Relaxed surfaces of V2LiTe3 (P6322)

Miller indices refer to the conventional cell with roughly a = 7.0 Å, c = 6.5 Å. A slab's termination, or an adsorbate's site, needn't be the most stable one. Unless it was free, the lattice is the bulk crystal's, which may come from another functional.

A (11-22) slab (8 Li, 24 Te and 16 V atoms, net moment 40 μB), relaxed in RPBE with the first 24 atoms held:
48
Lattice="9.5588 0 0 0 12.3907 0 0 0 22.499" pbc="T T F"
Te 8.492 1.911 5.892
Te 8.209 6.391 5.983
Te 8.446 10.323 5.993
Li 5.703 1.96 6.447
Li 0.623 4.127 6.368
Te 2.833 6.202 6.487
Te 2.751 10.385 6.488
V 0.711 0.011 6.729
Te 2.868 1.938 6.722
V 5.563 6.282 6.85
V 0.637 8.256 6.797
V 5.726 10.307 6.896
Te 6.054 4.122 8.345
Te 5.993 0.014 8.546
Li 3.153 8.342 8.513
V 8.135 2.023 8.639
V 3.155 4.179 8.552
Te 5.981 8.235 8.639
V 3.196 12.274 8.629
V 8.067 6.283 8.745
Li 8.11 10.316 8.784
Te 0.346 4.19 9.217
Te 0.425 12.381 9.374
Te 0.344 8.232 9.48
Te 3.286 2.035 10.518
Te 3.205 6.186 10.626
Te 3.285 10.384 10.782
Li 5.078 4.117 11.216
V 5.123 0.084 11.255
Te 7.209 2.038 11.361
V 0.433 6.077 11.371
V 5.055 8.217 11.359
V 0.476 10.372 11.445
Li 0.478 2.143 11.49
Te 7.195 6.209 11.453
Te 7.138 10.316 11.655
V 7.464 4.11 13.101
V 7.626 0.084 13.151
V 2.995 2.062 13.203
V 2.918 6.205 13.271
Te 0.762 8.133 13.276
Te 0.798 0.004 13.514
Te 0.878 4.188 13.512
Li 7.483 8.153 13.555
Li 3.013 10.334 13.632
Te 4.981 0.196 14.018
Te 4.746 4.127 14.006
Te 4.696 8.108 14.106
